Relaxed structures from a DFT study of rutile TiO2 with 2 Al for Ti and 1 O vacancy in 16 formula units; lowest arrangement found, (101) film clamped to the lattice of RuO2

They can include metastable forms, forms that only their symmetry keeps from distorting, and reference structures, such as a clean host or a free molecule. Many lattices were held, and may come from another functional. Learned potentials proposed many of the starting structures, and made any amorphous part.

A crystal, started in the rutile structure (2 Al, 31 O and 14 Ti atoms), relaxed in PBEsol while clamped as a (101) film:
47
Lattice="4.9123 4.5032 5.7299 4.3757 4.5121 -6.0357 -4.8251 4.4289 -5.7303" pbc="T T T"
O 0.472 8.03 -10.307
O 1.208 10.333 -8.899
Ti -0.13 9.079 -8.782
Ti 2.317 11.422 -7.653
Ti 2.055 6.696 -7.446
O 0.705 8.13 -7.319
Al -2.578 6.642 -7.237
O 3.024 7.585 -5.997
O 1.225 5.805 -5.929
O -3.378 5.751 -5.779
Ti -4.718 4.513 -5.739
O 5.373 8.05 -4.602
O 0.736 3.508 -4.453
O 3.595 5.377 -4.506
Ti 2.185 6.692 -4.513
O 0.831 8.126 -4.527
O 3.597 9.871 -4.535
O -1.024 5.358 -4.386
Al -2.452 6.637 -4.383
Ti 2.479 11.428 -4.286
O 3.12 7.62 -3.053
Ti 4.554 8.949 -3.129
O 6.007 10.307 -3.137
Ti -0.092 4.444 -2.982
O 1.355 5.803 -2.992
Ti 0.138 9.08 -3.008
O 1.484 10.328 -2.968
O -1.526 3.114 -2.906
O 3.162 3.223 -2.884
Ti 2.289 6.718 -1.564
O 5.515 8.016 -1.648
O 3.756 9.866 -1.587
O 0.867 3.54 -1.512
O 3.806 5.457 -1.539
O 0.873 8.026 -1.533
O -0.923 5.354 -1.427
O 7.808 7.614 -0.264
Ti 4.644 8.986 -0.188
O 3.135 3.085 -0.108
Ti 4.415 4.291 -0.148
O 3.215 7.648 -0.115
Ti 0.091 4.39 -0.038
O 1.507 5.785 -0.047
O 3.95 5.467 1.284
Ti 2.425 6.716 1.375
O 3.412 3.22 2.661
O 4 5.375 4.262

A crystal, started in the rutile structure (2 Al, 31 O and 14 Ti atoms), relaxed in r2SCAN+rVV10 while clamped as a (101) film:
47
Lattice="4.8922 4.5019 5.7395 4.3805 4.5106 -6.0547 -4.8074 4.4301 -5.7395" pbc="T T T"
O 0.49 8.029 -10.335
O 1.219 10.334 -8.94
Ti -0.116 9.083 -8.807
Ti 2.325 11.42 -7.676
Ti 2.066 6.695 -7.454
Al -2.56 6.644 -7.253
O 0.722 8.134 -7.341
O 3.036 7.579 -6.016
Ti -0.26 4.487 -5.905
O 1.229 5.808 -5.949
Ti -4.696 4.515 -5.751
O -3.36 5.757 -5.794
O 5.379 8.047 -4.62
O 3.594 9.866 -4.556
O 0.741 3.508 -4.471
O 3.595 5.374 -4.528
Ti 2.191 6.693 -4.515
O 0.843 8.131 -4.54
O -1.019 5.362 -4.4
Al -2.44 6.64 -4.396
Ti 2.477 11.423 -4.304
O 6 10.305 -3.154
O 3.121 7.616 -3.065
Ti 4.551 8.948 -3.113
Ti -0.086 4.443 -2.961
O 1.357 5.802 -3.005
Ti 0.139 9.083 -3.016
O 1.483 10.33 -2.967
O -1.517 3.111 -2.913
O 3.159 3.217 -2.898
O 5.505 8.013 -1.662
Ti 2.288 6.718 -1.559
O 3.748 9.867 -1.6
O 0.871 3.541 -1.517
O 3.805 5.458 -1.55
O 0.874 8.025 -1.54
O -0.924 5.351 -1.438
O 7.8 7.613 -0.275
Ti 4.41 4.287 -0.156
O 3.131 3.081 -0.115
O 1.505 5.784 -0.053
O 3.205 7.65 -0.119
Ti 0.098 4.383 -0.011
O 3.939 5.465 1.277
Ti 2.417 6.716 1.387
O 3.398 3.215 2.661
O 3.98 5.371 4.265

A crystal, started in the rutile structure (2 Al, 31 O and 14 Ti atoms), relaxed in LDA while clamped as a (101) film:
47
Lattice="4.8678 4.4653 5.6832 4.3389 4.4731 -5.9976 -4.786 4.3952 -5.6832" pbc="T T T"
O 0.461 7.958 -10.237
O 1.199 10.245 -8.839
Ti -0.135 9 -8.725
Ti 2.294 11.329 -7.607
Ti 2.036 6.644 -7.383
O 0.697 8.06 -7.269
Al -2.559 6.588 -7.183
O 2.996 7.523 -5.96
O 1.214 5.751 -5.892
Ti -0.261 4.448 -5.846
Ti -4.689 4.471 -5.695
O -3.352 5.701 -5.737
O 5.326 7.976 -4.575
O 3.564 5.334 -4.481
Ti 2.165 6.641 -4.47
O 0.822 8.057 -4.501
O 3.564 9.792 -4.516
O 0.728 3.477 -4.429
O -1.018 5.32 -4.357
Al -2.434 6.583 -4.353
Ti 2.452 11.333 -4.26
Ti 4.517 8.876 -3.082
O 5.952 10.216 -3.125
O 1.341 5.751 -2.975
O 3.088 7.562 -3.038
Ti 0.128 9.001 -2.986
O 1.47 10.242 -2.955
O -1.518 3.094 -2.886
O 3.137 3.201 -2.865
Ti -0.088 4.408 -2.93
O 5.463 7.944 -1.649
O 3.721 9.787 -1.584
O 0.855 3.507 -1.507
O 3.775 5.419 -1.539
Ti 2.271 6.663 -1.544
O 0.857 7.955 -1.527
O -0.918 5.314 -1.419
O 7.742 7.558 -0.276
Ti 4.379 4.262 -0.156
O 3.106 3.063 -0.115
O 1.493 5.732 -0.052
O 3.181 7.589 -0.12
Ti 0.093 4.356 -0.008
O 3.915 5.428 1.267
Ti 2.405 6.661 1.374
O 3.383 3.199 2.627
O 3.963 5.333 4.219
